Relaxed structures from a DFT study of a vacancy of P in GaP (F-43m)

They can include metastable forms, forms that only their symmetry keeps from distorting, and reference structures, such as a clean host or a free molecule. Many lattices were held, and may come from another functional. Learned potentials proposed many of the starting structures, and made any amorphous part.

A supercell with the defect (108 Ga and 107 P atoms, charge +1), relaxed in r2SCAN:
215
Lattice="0 0 16.3558 0 16.3559 0 -16.3559 0 0" pbc="T T T"
Ga -2.751 2.74 0.01
Ga -5.457 5.455 -0.001
Ga -13.642 8.184 0
Ga -8.171 8.19 0.001
Ga -2.732 8.178 0
Ga -10.904 10.907 0
Ga -5.431 10.936 0.001
Ga -13.605 13.643 0.008
Ga -8.178 13.636 0.003
Ga -2.651 13.859 0.214
P -4.067 1.321 1.347
P -14.988 12.26 1.339
P -14.999 1.361 1.382
P -9.541 1.367 1.361
P -12.272 4.089 1.363
P -6.802 4.075 1.36
P -1.368 4.09 1.358
P -14.999 6.816 1.362
P -9.535 6.816 1.362
P -4.093 6.816 1.361
P -12.268 9.539 1.359
P -1.367 9.54 1.364
P -6.801 9.56 1.363
P -9.54 12.266 1.362
P -4.061 12.319 1.374
P -12.247 14.994 1.362
P -6.813 14.995 1.361
Ga -2.651 16.142 2.496
Ga -10.904 2.726 2.723
Ga -5.433 2.7 2.721
Ga -0.031 2.721 2.733
Ga -13.642 5.448 2.724
Ga -8.171 5.443 2.722
Ga -2.731 5.453 2.722
Ga -10.905 8.17 2.728
Ga -5.456 8.178 2.724
Ga -0.006 8.174 2.726
Ga -13.616 10.888 2.741
Ga -8.182 10.899 2.727
Ga -2.749 10.894 2.708
Ga -10.891 13.624 2.731
Ga -5.471 13.617 2.739
Ga -13.605 16.348 2.713
Ga -8.178 16.353 2.72
Ga -16.204 13.452 2.904
P -1.392 1.254 3.976
P -4.061 14.982 4.037
P -12.272 1.364 4.087
P -6.813 1.357 4.08
P -15.007 4.078 4.082
P -9.541 4.086 4.085
P -4.085 4.077 4.076
P -12.274 6.808 4.086
P -6.813 6.811 4.086
P -1.367 6.813 4.087
P -14.996 9.536 4.089
P -9.544 9.535 4.089
P -4.095 9.542 4.09
P -1.4 12.246 4.109
P -12.263 12.265 4.09
P -6.83 12.26 4.096
P -14.988 15.016 4.095
P -9.54 14.994 4.09
Ga -10.904 0 5.449
Ga -5.431 -0.001 5.42
Ga -0.034 0.011 5.445
Ga -13.639 2.726 5.449
Ga -8.175 2.723 5.446
Ga -2.727 2.668 5.39
Ga -10.905 5.449 5.45
Ga -5.449 5.444 5.446
Ga -0.008 5.445 5.449
Ga -2.731 8.175 5.448
Ga -13.631 8.17 5.456
Ga -8.178 8.172 5.452
Ga -16.346 10.883 5.473
Ga -10.9 10.897 5.459
Ga -5.461 10.902 5.453
Ga -13.616 13.614 5.468
Ga -8.182 13.629 5.457
Ga -2.749 13.648 5.462
P -15.007 1.359 6.801
P -9.541 1.362 6.809
P -4.085 1.354 6.8
P -12.272 4.086 6.81
P -6.816 4.087 6.809
P -1.374 4.056 6.779
P -15.001 6.81 6.813
P -9.545 6.813 6.813
P -4.091 6.812 6.81
P -12.271 9.539 6.817
P -6.817 9.538 6.817
P -1.372 9.536 6.819
P -14.996 12.267 6.82
P -9.544 12.267 6.821
P -4.095 12.266 6.813
P -12.268 14.996 6.816
P -6.801 14.993 6.796
P -1.367 14.991 6.815
Ga -13.642 0 8.172
Ga -8.171 -0.001 8.166
Ga -2.732 0 8.178
Ga -10.906 2.726 8.172
Ga -5.45 2.724 8.166
Ga -0.008 2.726 8.168
Ga -2.727 5.438 8.16
Ga -13.633 5.451 8.175
Ga -8.179 5.452 8.175
Ga -10.904 8.176 8.179
Ga -5.452 8.177 8.179
Ga -0.002 8.174 8.182
Ga -13.631 10.9 8.186
Ga -8.178 10.904 8.183
Ga -2.731 10.908 8.18
Ga -10.905 13.628 8.185
Ga -5.456 13.632 8.177
Ga -0.006 13.63 8.182
P -12.275 1.363 9.532
P -6.814 1.363 9.533
P -1.368 1.364 9.536
P -15.001 4.089 9.534
P -9.545 4.09 9.536
P -4.091 4.088 9.534
P -12.272 6.816 9.54
P -6.818 6.817 9.539
P -1.373 6.816 9.54
P -15.001 9.543 9.546
P -9.545 9.543 9.543
P -4.091 9.546 9.544
P -12.274 12.269 9.548
P -6.813 12.27 9.545
P -1.367 12.269 9.543
P -14.999 14.994 9.54
P -9.535 14.994 9.54
P -4.093 14.994 9.54
Ga -10.908 0.004 10.895
Ga -5.457 0.002 10.901
Ga -0.007 0.002 10.898
Ga -13.632 2.731 10.895
Ga -8.179 2.729 10.896
Ga -2.732 2.727 10.898
Ga -10.905 5.456 10.9
Ga -5.452 5.457 10.899
Ga -0.003 5.457 10.898
Ga -13.633 8.18 10.904
Ga -8.179 8.181 10.904
Ga -2.727 8.195 10.918
Ga -10.905 10.906 10.907
Ga -5.449 10.909 10.912
Ga -0.008 10.907 10.911
Ga -13.642 13.632 10.908
Ga -8.171 13.634 10.912
Ga -2.731 13.634 10.902
P -14.998 1.365 12.261
P -9.546 1.366 12.259
P -4.097 1.369 12.263
P -12.273 4.093 12.262
P -6.819 4.095 12.26
P -1.372 4.095 12.261
P -15.001 6.822 12.267
P -9.545 6.82 12.266
P -4.091 6.822 12.268
P -12.272 9.546 12.269
P -6.816 9.546 12.269
P -1.374 9.577 12.3
P -15.007 12.274 12.277
P -9.541 12.271 12.269
P -4.085 12.279 12.279
P -12.272 14.992 12.267
P -6.802 14.995 12.281
P -1.368 14.998 12.265
Ga -13.625 0.017 13.619
Ga -8.183 0.003 13.621
Ga -16.348 2.746 13.61
Ga -10.903 2.735 13.621
Ga -5.462 2.732 13.624
Ga -13.632 5.461 13.624
Ga -8.179 5.46 13.627
Ga -2.731 5.458 13.629
Ga -10.906 8.183 13.63
Ga -5.45 8.189 13.632
Ga -0.008 8.187 13.63
Ga -13.639 10.906 13.629
Ga -8.175 10.909 13.632
Ga -10.904 13.633 13.63
Ga -0.031 13.623 13.635
Ga -2.751 16.346 13.616
Ga -2.727 10.965 13.688
Ga -5.434 13.635 13.655
P -12.266 1.366 14.99
P -6.832 1.374 14.982
P -1.402 1.384 14.972
P -14.998 4.095 14.991
P -9.546 4.097 14.99
P -4.097 4.093 14.987
P -12.275 6.824 14.993
P -6.814 6.823 14.992
P -1.368 6.819 14.991
P -9.541 9.546 14.994
P -15.007 9.555 14.997
P -4.085 9.556 15.002
P -12.272 12.269 14.992
P -6.813 12.276 14.998
P -14.999 14.974 14.994
P -9.541 14.994 14.989
P -4.067 15.009 15.035
P -1.392 12.38 15.101
Ga -16.252 0.144 16.211
Ga -10.892 0.008 16.348
Ga -5.472 0.018 16.338
Ga -13.625 2.737 16.338
Ga -0.034 10.911 16.345
Ga -8.183 2.735 16.353
Ga -10.908 5.46 16.352
Ga -0.007 5.458 16.354
